Relaxed point defects in Sr3CrN4 (Pbca)

Each is one defect in a periodic cell, named by the atoms that it adds and removes. Nearby atoms may have rearranged, and its site needn't be the most stable one. Unless it was free, the lattice is the bulk crystal's, which may come from another functional.

One N vacancy (Cr8N31Sr24, charge +1), loosely relaxed in r2SCAN:
63
Lattice="-9.5602 0 0 0 0 -10.1682 0 -11.2273 0" pbc="T T T"
N -3.61 -8.758 -10.086
N -6.603 -6.023 -10.137
N -1.183 -3.128 -10.117
N -7.742 -0.416 -10.108
Sr -5.999 -9.601 -9.917
Sr -8.353 -3.981 -9.888
Cr -1.885 -4.383 -9.165
Cr -2.889 -10.004 -9.141
Sr -5.069 -4.467 -8.876
Sr -9.263 -10.051 -8.843
N -4.103 -11.155 -8.595
N -0.668 -5.507 -8.603
Sr -6.462 -1.313 -7.955
Sr -7.725 -6.876 -7.94
N -2.019 -9.357 -7.772
N -2.771 -3.731 -7.814
N -6.847 -9.293 -7.51
N -7.501 -3.647 -7.436
Sr -2.086 -1.346 -7.363
Sr -2.897 -6.881 -7.325
N -5.456 -5.477 -6.626
Sr -4.49 -10.002 -6.404
Sr -0.276 -4.404 -6.397
Cr -7.551 -9.813 -6.055
Cr -6.646 -4.327 -6.08
Sr -1.307 -9.489 -5.259
Sr -3.56 -4.001 -5.344
N -8.445 -8.698 -5.153
N -1.14 -2.398 -5.17
N -6.643 -10.932 -5.143
N -3.643 -8.066 -5.07
N -1.81 -5.978 -5.097
N -5.909 -3.093 -5.121
N -2.976 -0.311 -5.101
N -7.759 -5.166 -5.032
Sr -5.997 -7.172 -4.775
Sr -8.304 -1.703 -4.763
Cr -2.915 -6.858 -4.076
Cr -1.844 -1.216 -4.131
Sr -9.28 -6.75 -3.778
Sr -5.03 -1.178 -3.789
N -0.617 -0.106 -3.568
N -4.113 -5.728 -3.493
Sr -7.738 -9.962 -2.843
N -2.044 -7.587 -2.757
Sr -6.626 -4.329 -2.81
N -2.677 -1.934 -2.778
N -6.856 -7.561 -2.353
N -7.528 -1.941 -2.35
Sr -2.913 -9.968 -2.192
Sr -1.881 -4.359 -2.213
N -5.45 -0.126 -1.567
N -8.914 -5.745 -1.538
Sr -4.516 -6.832 -1.286
Sr -0.281 -1.207 -1.31
Cr -7.711 -6.888 -0.997
Cr -6.65 -1.27 -1.005
Sr -1.226 -7.252 -0.285
Sr -3.55 -1.647 -0.33
N -5.906 -2.517 -0.078
N -1.784 -10.859 -0.008
N -8.433 -8.143 -0.045
N -2.976 -5.261 -0.032

One Sr vacancy (Cr8N32Sr23, charge -2), loosely relaxed in r2SCAN:
63
Lattice="-9.5602 0 0 0 0 -10.1682 0 -11.2273 0" pbc="T T T"
N -5.927 -2.564 -10.159
N -8.435 -8.017 -10.129
N -2.961 -5.22 -10.126
N -7.759 -0.48 -10.12
N -6.618 -5.912 -10.041
N -1.171 -3.053 -10.044
Sr -8.336 -3.931 -9.808
Cr -2.95 -9.974 -9.265
Cr -1.866 -4.329 -9.094
Sr -9.302 -10.051 -8.96
Sr -5.068 -4.416 -8.755
N -4.064 -11.162 -8.661
N -0.66 -5.452 -8.538
Sr -6.614 -1.213 -7.95
N -2.104 -9.194 -7.935
Sr -7.666 -6.998 -7.827
N -6.83 -9.455 -7.739
N -2.735 -3.708 -7.728
Sr -1.866 -1.32 -7.398
N -7.448 -3.702 -7.346
Sr -2.892 -6.792 -7.197
N -8.95 -11.083 -6.714
Sr -4.486 -9.982 -6.517
N -5.392 -5.546 -6.532
Cr -7.676 -9.929 -6.304
Sr -0.2 -4.441 -6.288
Cr -6.618 -4.401 -5.984
N -8.372 -8.501 -5.616
Sr -1.159 -9.62 -5.467
N -6.547 -10.768 -5.293
Sr -3.528 -3.958 -5.219
N -3.053 -0.439 -5.244
N -1.101 -2.435 -5.13
N -3.547 -8.152 -4.966
N -1.74 -5.993 -5.016
N -7.723 -5.289 -4.969
N -5.913 -3.173 -5.005
Sr -5.97 -7.341 -4.664
Sr -8.382 -1.367 -4.705
Cr -1.96 -1.285 -4.171
Cr -2.846 -6.884 -4.003
Sr -5.163 -1.078 -3.839
Sr -9.183 -7.012 -3.692
N -0.857 -0.105 -3.563
N -4.061 -5.772 -3.453
N -2.822 -2.082 -2.877
Sr -6.674 -4.359 -2.793
N -1.988 -7.54 -2.649
Sr -2.885 -9.904 -2.324
N -7.557 -2.066 -2.305
N -6.808 -7.376 -2.247
Sr -1.77 -4.398 -2.161
N -8.95 -5.668 -1.51
N -5.406 -0.306 -1.536
Sr -0.234 -1.118 -1.375
Sr -4.535 -6.731 -1.209
Cr -6.66 -1.352 -0.991
Cr -7.716 -6.774 -0.917
Sr -3.585 -1.658 -0.373
Sr -1.243 -7.243 -0.173
N -1.818 -10.82 -0.124
Sr -6.174 -9.614 -0.093
N -3.727 -8.811 -0.107

One Cr vacancy (Cr7N32Sr24, charge -6), loosely relaxed in r2SCAN:
63
Lattice="-9.5602 0 0 0 0 -10.1682 0 -11.2273 0" pbc="T T T"
N -8.346 -7.995 -10.084
N -7.703 -0.284 -10.106
Sr -8.35 -3.911 -9.93
N -5.874 -2.363 -9.916
Sr -5.908 -9.512 -9.824
Cr -2.793 -9.883 -9.278
Cr -1.892 -4.323 -9.206
Sr -9.225 -10.066 -8.779
Sr -5.072 -4.385 -8.837
N -0.628 -5.357 -8.707
N -3.908 -11.015 -8.603
N -1.884 -9.048 -8.055
Sr -7.541 -6.86 -7.918
N -2.744 -3.697 -7.821
Sr -6.979 -1.283 -7.728
N -5.739 -8.363 -7.589
N -7.54 -3.756 -7.45
Sr -3.535 -7.2 -7.31
Sr -1.93 -1.351 -7.338
N -9.252 -0.569 -7.048
N -5.427 -5.422 -6.603
Sr -0.344 -4.494 -6.415
Sr -4.64 -10.176 -6.26
Cr -6.695 -4.379 -6.072
Sr -0.88 -9.84 -5.659
Sr -3.622 -4.028 -5.385
N -2.008 -6.036 -5.162
N -8.565 -8.515 -5.053
N -7.811 -5.265 -5.074
N -5.997 -3.167 -5.083
N -2.948 -0.564 -5.081
N -6.437 -11.138 -4.965
Sr -6.211 -7.436 -5.009
Sr -8.341 -1.605 -4.887
N -1.181 -2.757 -4.774
N -3.723 -8.257 -4.75
Cr -3.033 -6.848 -4.028
Cr -1.843 -1.355 -4.016
Sr -9.429 -6.758 -3.821
Sr -5.076 -1.325 -3.68
N -0.576 -0.192 -3.583
N -4.235 -5.655 -3.509
Sr -7.679 -9.914 -3.29
Sr -6.69 -4.491 -2.922
N -2.133 -7.337 -2.629
N -2.671 -1.879 -2.589
Sr -2.847 -9.839 -2.431
N -6.851 -7.492 -2.318
Sr -1.867 -4.307 -2.262
N -7.457 -2.123 -2.122
N -8.971 -5.71 -1.546
N -5.362 -0.211 -1.473
Sr -4.541 -6.776 -1.312
Sr -0.199 -1.125 -1.302
Cr -7.715 -6.801 -0.99
Cr -6.594 -1.251 -0.858
N -3.577 -8.755 -0.169
Sr -1.228 -7.231 -0.154
Sr -3.524 -1.535 -0.222
N -1.681 -10.751 -0.141
N -6.589 -5.807 -0.078
N -3.004 -5.225 -0.044
N -1.206 -3.065 -0.014

One interstitial Sr atom (Cr8N32Sr25, charge +2), loosely relaxed in r2SCAN:
65
Lattice="-9.5602 0 0 0 0 -10.1682 0 -11.2273 0" pbc="T T T"
Sr -6.154 -9.737 -10.084
N -3.002 -5.339 -10.059
N -1.206 -3.168 -10.129
N -6.506 -6.181 -9.94
Sr -8.347 -3.99 -9.874
Cr -3.001 -9.99 -9.236
Cr -1.871 -4.386 -9.12
Sr -9.365 -10.101 -8.966
Sr -5.049 -4.281 -8.852
N -4.167 -11.138 -8.632
N -0.608 -5.484 -8.537
Sr -4.998 -7.438 -8.326
Sr -6.648 -1.258 -7.985
N -2.144 -9.227 -7.907
Sr -8.032 -6.837 -7.811
N -2.7 -3.697 -7.771
N -6.656 -9.07 -7.429
N -7.478 -3.65 -7.441
Sr -1.961 -1.296 -7.381
Sr -2.338 -6.762 -7.103
N -8.765 -10.99 -6.747
N -5.418 -5.502 -6.684
Sr -4.412 -10.044 -6.353
Sr -0.193 -4.277 -6.328
Cr -7.608 -9.842 -6.148
Cr -6.619 -4.349 -6.101
Sr -1.154 -9.63 -5.422
Sr -3.528 -3.935 -5.326
N -8.406 -8.639 -5.209
N -1.113 -2.365 -5.155
N -6.548 -10.716 -5.084
N -3.491 -7.995 -5.131
N -7.715 -5.224 -5.07
N -5.906 -3.113 -5.147
N -2.959 -0.34 -5.125
N -1.681 -5.842 -4.943
Sr -8.3 -1.53 -4.895
Sr -5.949 -7.224 -4.794
Cr -2.849 -6.803 -4.058
Cr -1.843 -1.216 -4.126
Sr -5.04 -1.163 -3.846
Sr -9.217 -6.772 -3.707
N -0.643 -0.072 -3.557
N -4.097 -5.703 -3.542
Sr -7.748 -9.96 -2.917
Sr -6.654 -4.279 -2.868
N -2.692 -1.961 -2.796
N -2.065 -7.511 -2.684
N -7.58 -1.937 -2.458
Sr -2.905 -9.929 -2.318
N -6.806 -7.607 -2.281
Sr -1.877 -4.364 -2.206
N -5.497 -0.183 -1.627
N -8.799 -5.75 -1.468
Sr -4.498 -6.787 -1.395
Sr -0.323 -1.237 -1.365
Cr -6.712 -1.316 -1.105
Cr -7.649 -6.929 -0.917
Sr -3.614 -1.614 -0.386
Sr -1.239 -7.269 -0.275
N -5.973 -2.588 -0.208
N -1.889 -10.841 -0.089
N -3.788 -8.791 -0.043
N -8.464 -8.162 -0.043
N -7.802 -0.471 -0.025

Cr in place of one Sr atom (Cr9N32Sr23, charge +4), loosely relaxed in r2SCAN:
64
Lattice="-9.5602 0 0 0 0 -10.1682 0 -11.2273 0" pbc="T T T"
N -3.074 -5.279 -10.105
N -7.941 -0.181 -10.111
N -6.632 -6.3 -9.984
N -1.284 -3.071 -10.018
Sr -5.842 -9.633 -9.879
N -8.468 -8.602 -9.867
N -1.015 -10.557 -9.785
Sr -8.471 -4.122 -9.84
Cr -8.955 -10.202 -9.321
Cr -2.712 -9.934 -9.218
Cr -1.966 -4.389 -9.097
Sr -5.17 -4.442 -8.781
N -3.784 -11.175 -8.718
N -0.717 -5.485 -8.568
N -2.398 -8.917 -7.922
Sr -6.889 -1.321 -7.89
Sr -7.839 -6.88 -7.713
N -2.821 -3.791 -7.72
N -8.746 -10.497 -7.58
Sr -1.865 -1.448 -7.545
N -6.383 -8.909 -7.281
N -7.559 -3.683 -7.343
Sr -3.074 -6.634 -7.132
Sr -4.321 -9.991 -6.473
N -5.461 -5.428 -6.514
Cr -7.507 -9.754 -6.374
Sr -0.315 -4.449 -6.32
Cr -6.676 -4.33 -5.971
Sr -1.098 -9.581 -5.771
N -6.697 -10.97 -5.453
N -8.309 -8.675 -5.319
Sr -3.573 -3.898 -5.23
N -1.104 -2.369 -5.207
N -2.904 -0.3 -5.208
N -1.831 -5.925 -4.972
N -5.978 -3.08 -4.993
N -7.761 -5.211 -4.925
N -3.559 -8.184 -4.782
Sr -5.957 -7.229 -4.759
Sr -8.315 -1.765 -4.731
Cr -1.804 -1.171 -4.212
Cr -2.912 -6.805 -3.939
Sr -4.992 -1.082 -3.924
Sr -9.286 -6.842 -3.697
N -0.567 -0.035 -3.664
N -4.197 -5.712 -3.417
Sr -7.791 -10.073 -3.088
Sr -6.558 -4.325 -2.812
N -2.68 -1.846 -2.832
Sr -2.786 -9.75 -2.712
N -2.041 -7.353 -2.566
N -6.9 -7.823 -2.152
N -7.759 -1.987 -2.235
Sr -1.992 -4.411 -2.131
N -5.648 -0.24 -1.63
N -8.895 -6.072 -1.33
Sr -0.46 -1.166 -1.316
Sr -4.477 -6.906 -1.235
Cr -6.84 -1.266 -0.998
Cr -7.714 -7.161 -0.813
Sr -3.754 -1.691 -0.443
N -3.429 -9.076 -0.322
Sr -1.271 -7.375 -0.049
N -6.135 -2.462 -0.001
